Relaxed crystal structures

Sc2VO5 (P1), relaxed in HSE06:
{"group": "P1", "cell": {"a": 7.741, "b": 7.794, "c": 9.086, "alpha": 64.79, "beta": 64.93, "gamma": 89.67}, "sites": [["Sc", "1a", 0, 0, 0], ["Sc", "1a", 0.0123, 0.4588, 0.7282], ["Sc", "1a", 0.1554, 0.9589, 0.3286], ["Sc", "1a", 0.2074, 0.8454, 0.6972], ["Sc", "1a", 0.2533, 0.3638, 0.328], ["Sc", "1a", 0.4001, 0.8743, 0.9866], ["Sc", "1a", 0.4798, 0.6936, 0.3605], ["Sc", "1a", 0.742, 0.6492, 0.9952], ["Sc", "1a", 0.8482, 0.1105, 0.6913], ["Sc", "1a", 0.8829, 0.5938, 0.3692], ["V", "1a", 0.1579, 0.4237, 0.0167], ["V", "1a", 0.4261, 0.2798, 0.6813], ["V", "1a", 0.5749, 0.2267, 0.0136], ["V", "1a", 0.6321, 0.6946, 0.6814], ["V", "1a", 0.6962, 0.1502, 0.347], ["O", "1a", 0.0047, 0.5637, 0.9036], ["O", "1a", 0.0724, 0.4815, 0.1945], ["O", "1a", 0.1164, 0.8432, 0.1721], ["O", "1a", 0.1218, 0.0779, 0.4982], ["O", "1a", 0.1925, 0.3023, 0.8564], ["O", "1a", 0.2099, 0.7227, 0.5306], ["O", "1a", 0.2875, 0.0113, 0.7989], ["O", "1a", 0.3086, 0.2667, 0.124], ["O", "1a", 0.357, 0.645, 0.8355], ["O", "1a", 0.3583, 0.3804, 0.5053], ["O", "1a", 0.4485, 0.6266, 0.1646], ["O", "1a", 0.4481, 0.9531, 0.1753], ["O", "1a", 0.5469, 0.9233, 0.4848], ["O", "1a", 0.5529, 0.1705, 0.8249], ["O", "1a", 0.5828, 0.5414, 0.5714], ["O", "1a", 0.6037, 0.2932, 0.2089], ["O", "1a", 0.6593, 0.8501, 0.7947], ["O", "1a", 0.7016, 0.2448, 0.483], ["O", "1a", 0.7044, 0.505, 0.8466], ["O", "1a", 0.7689, 0.7289, 0.1942], ["O", "1a", 0.8391, 0.183, 0.9003], ["O", "1a", 0.8684, 0.7741, 0.5015], ["O", "1a", 0.9274, 0.1441, 0.2092], ["O", "1a", 0.9502, 0.9006, 0.8445], ["O", "1a", 0.9977, 0.4025, 0.5279]]}

ScV3O9 (C2/c), relaxed in HSE06:
{"group": "C2/c", "cell": {"a": 14.529, "b": 7.132, "c": 10.383, "beta": 126.26}, "sites": [["Sc", "4c", 0.25, 0.25, 0], ["V", "4e", 0, 0.4643, 0.25], ["V", "8f", 0.1161, 0.1018, 0.1754], ["O", "4a", 0, 0, 0], ["O", "8f", 0.0662, 0.3192, 0.1906], ["O", "8f", 0.0991, 0.4036, 0.8969], ["O", "8f", 0.1594, 0.0321, 0.8302], ["O", "8f", 0.2195, 0.1318, 0.1563]]}
